Relaxed point defects in Sc5SbTe5 (C2/m)

Each is one defect in a periodic cell, named by the atoms that it adds and removes. Nearby atoms may have rearranged, and its site needn't be the most stable one. Unless it was free, the lattice is the bulk crystal's, which may come from another functional.

One interstitial F atom (FSb6Sc30Te30), relaxed in r2SCAN+rVV10 with the lattice free:
67
Lattice="-13.0608 0.0866 -0.0262 9.1836 -8.8405 -7.7826 -9.0665 -8.7523 7.8198" pbc="T T T"
Sc -3.86 -8.774 -7.765
Te 6.476 -8.833 -6.66
Sc 0.123 -8.807 -6.503
Te 3.982 -11.738 -5.159
Te -2.546 -8.833 -5.165
Sc 3.913 -8.812 -5.223
Sc -2.625 -5.933 -5.228
Te 3.917 -5.881 -5.176
Te -5.124 -11.762 -3.852
Te 1.357 -8.809 -3.894
Te -5.195 -5.836 -3.94
Sc -1.172 -14.661 -2.563
Te -7.857 -14.535 -2.57
Te -1.176 -11.734 -2.612
Sc -7.708 -11.639 -2.579
Te -7.772 -8.724 -2.646
Te -1.24 -5.879 -2.633
Sc -7.756 -5.789 -2.615
Sc -1.214 -2.945 -2.588
Sc -1.197 -8.806 -2.535
Sc -3.936 -5.907 -1.393
Te -3.792 -14.676 -1.263
Sc -10.453 -14.586 -1.289
Te -10.359 -11.657 -1.317
Sc -3.811 -11.744 -1.282
Te -3.875 -8.816 -1.327
Sc -10.44 -8.73 -1.327
Te -10.396 -5.798 -1.342
Sc -10.435 -2.865 -1.347
Te -3.816 -3.023 -1.158
Sb 0.071 -14.678 0.043
Sc -6.423 -14.621 0.009
Sb -6.39 -11.692 -0.014
Sc 0.072 -11.74 0.027
Sc -6.513 -8.761 0.003
Sc 0.042 -5.875 0
Sb -6.487 -5.832 -0.031
Sb -13.012 -2.865 -0.018
Sc -6.504 -2.897 -0.019
Sb -12.993 -8.726 0.065
Te -2.648 -5.813 1.206
Te -9.036 -14.632 1.318
Sc -8.916 -11.684 1.278
Te -9.174 -8.761 1.33
Sc -2.564 -8.744 1.318
Sc -9.028 -5.838 1.291
Te -9.114 -2.894 1.3
Sc -2.486 -14.65 1.358
Te -2.498 -11.69 1.397
Sc -2.49 -2.9 1.412
Te -11.513 -11.796 2.526
Sc -5.171 -11.693 2.595
Te -5.226 -8.756 2.623
Te -11.661 -5.862 2.578
Sc -5.267 -5.823 2.576
Sc -11.771 -2.919 2.587
Sc -12.043 -8.893 2.85
Te -14.561 -7.765 3.808
Te -7.723 -11.716 3.916
Te -7.799 -5.807 3.903
F -12.914 -9.988 4.353
Te -16.817 -11.587 5.155
Te -10.223 -8.742 5.189
Sc -16.904 -8.639 5.187
Sc -13.082 -8.886 6.098
Te -19.513 -8.688 6.489
Sb -15.548 -8.719 7.741
